Relaxed surfaces of CaAu2Si2 (I4/mmm)

Miller indices refer to the conventional cell with roughly a = 4.3 Å, c = 10.0 Å. A slab's termination, or an adsorbate's site, needn't be the most stable one. Unless it was free, the lattice is the bulk crystal's, which may come from another functional.

A (103) slab (12 Au, 6 Ca and 12 Si atoms), relaxed in PBEsol:
30
Lattice="4.3155 0 0 -2.1577 8.1649 0 0 0 29.4859" pbc="T T F"
Au 0.003 0.119 7.744
Au 2.161 1.827 7.83
Si 0.003 7.304 7.914
Si 0.003 2.769 8.218
Ca 2.161 5.05 8.296
Au 0.003 6.364 10.175
Si 0.001 3.726 10.372
Ca 2.159 1.305 10.803
Si 2.161 7.023 11.21
Au 2.16 4.523 11.444
Au 0.001 2.83 12.773
Si 0.001 0.307 13.001
Ca 0.001 6.036 13.453
Si 2.158 3.644 13.825
Au 2.158 1.087 14.07
Au 2.157 7.623 15.416
Si 2.157 5.066 15.661
Ca -0.001 2.674 16.033
Si 2.156 0.239 16.485
Au -0.001 5.881 16.713
Au 2.156 4.188 18.042
Si 2.154 1.688 18.276
Ca 2.156 7.405 18.683
Si -0.001 4.985 19.114
Au -0.003 2.346 19.311
Ca 2.155 3.66 21.19
Si -0.003 5.941 21.268
Si -0.003 1.406 21.572
Au 2.154 0.427 21.742
Au 2.154 6.883 21.656

A (112) slab (12 Au, 6 Ca and 12 Si atoms), relaxed in PBEsol:
30
Lattice="5.8374 0 0 0 6.103 0 0 0 29.2347" pbc="T T F"
Si 3.226 0 7.398
Ca 4.216 3.051 8.179
Au 1.445 1.454 8.258
Au 1.445 4.649 8.258
Si 5.168 0 8.647
Si 1.631 3.051 10.116
Au 5.569 1.495 10.71
Au 5.569 4.608 10.71
Ca 2.681 0 10.783
Si 3.643 3.051 11.297
Si 0.055 0 12.712
Au 3.965 1.536 13.324
Ca 1.045 3.051 13.31
Au 3.965 4.567 13.324
Si 2.03 0 13.916
Si 4.316 3.051 15.319
Ca 5.301 0 15.925
Au 2.381 1.516 15.911
Au 2.381 4.587 15.911
Si 0.454 3.051 16.522
Si 2.703 0 17.938
Au 0.777 1.556 18.525
Ca 3.665 3.051 18.452
Au 0.777 4.547 18.525
Si 4.715 0 19.119
Si 1.178 3.051 20.588
Au 4.901 1.598 20.977
Au 4.901 4.505 20.977
Ca 2.13 0 21.056
Si 3.12 3.051 21.837

A (101) slab (16 Au, 8 Ca and 16 Si atoms), relaxed in PBEsol:
40
Lattice="4.3155 0 0 0 10.8479 0 0 0 30.8572" pbc="T T F"
Ca 0 0.111 7.849
Au 2.158 2.294 8.676
Au 0 7.879 8.808
Si 2.158 8.974 8.766
Si 0 3.379 8.85
Si 0 5.504 9.836
Si 2.158 0.127 10.026
Au 2.158 6.719 10.278
Au 0 1.395 10.585
Ca 2.158 3.674 11.522
Ca 0 9.118 11.541
Au 0 5.963 12.366
Au 2.158 0.552 12.521
Si 2.158 7.159 12.889
Si 0 1.781 13.069
Si 0 3.921 13.902
Si 2.158 9.278 13.876
Au 2.158 5.124 14.447
Au 0 10.509 14.477
Ca 0 7.386 15.38
Ca 2.158 2.019 15.477
Au 0 4.281 16.41
Au 2.158 9.743 16.38
Si 0 0.127 16.981
Si 2.158 5.484 16.955
Si 2.158 7.624 17.788
Si 0 2.246 17.968
Au 0 8.852 18.336
Au 2.158 3.442 18.491
Ca 2.158 0.286 19.316
Ca 0 5.731 19.335
Au 2.158 8.01 20.273
Au 0 2.685 20.579
Si 0 9.278 20.831
Si 2.158 3.901 21.021
Au 2.158 1.526 22.049
Si 2.158 6.025 22.007
Si 0 0.431 22.091
Au 0 7.111 22.181
Ca 2.158 9.294 23.008

A (102) slab (28 Au, 14 Ca and 28 Si atoms), relaxed in PBEsol:
70
Lattice="4.3155 0 0 0 26.3475 0 0 0 26.431" pbc="T T F"
Au 0 23.423 7.797
Ca 0 0.279 7.854
Au 0 10.05 7.884
Au 2.158 21.709 7.919
Si 2.158 24.475 7.981
Si 2.158 11.038 8.143
Au 2.158 8.374 8.16
Si 0 20.798 8.288
Si 0 7.449 8.505
Ca 2.158 18.597 9.141
Au 2.158 2.04 9.314
Ca 2.158 5.322 9.353
Au 2.158 15.296 9.364
Si 0 16.311 9.597
Si 0 2.965 9.922
Si 2.158 12.589 9.912
Si 2.158 25.876 9.909
Au 0 13.712 10.188
Au 0 20.368 10.684
Ca 0 23.564 10.777
Au 0 0.51 10.88
Au 0 7.15 10.935
Ca 0 10.34 10.857
Si 0 17.791 11.414
Si 0 4.612 11.598
Si 2.158 21.196 11.566
Si 2.158 8.051 11.825
Ca 2.158 15.478 12.3
Au 2.158 18.778 12.296
Au 2.158 12.185 12.422
Au 2.158 25.447 12.424
Ca 2.158 2.351 12.497
Au 2.158 5.617 12.485
Si 0 13.275 13.051
Si 2.158 22.966 13.05
Si 0 0.072 13.381
Si 2.158 9.764 13.38
Au 0 17.422 13.946
Ca 0 20.688 13.934
Au 0 10.853 14.009
Au 0 23.939 14.007
Au 0 4.26 14.135
Ca 0 7.561 14.131
Si 0 14.988 14.606
Si 2.158 18.426 14.833
Si 0 1.843 14.865
Si 2.158 5.247 15.017
Au 2.158 15.889 15.496
Ca 2.158 12.699 15.574
Au 2.158 22.529 15.551
Au 2.158 2.671 15.747
Ca 2.158 25.822 15.654
Au 2.158 9.326 16.243
Si 0 10.45 16.519
Si 2.158 20.074 16.509
Si 0 23.51 16.522
Si 2.158 6.728 16.834
Au 0 7.743 17.067
Ca 0 17.717 17.078
Au 0 20.998 17.117
Ca 0 4.442 17.29
Si 2.158 15.59 17.926
Si 2.158 2.241 18.143
Si 0 12 18.288
Au 0 14.665 18.271
Au 0 1.329 18.512
Au 2.158 12.988 18.547
Si 0 24.912 18.45
Ca 2.158 22.76 18.577
Au 2.158 25.963 18.634
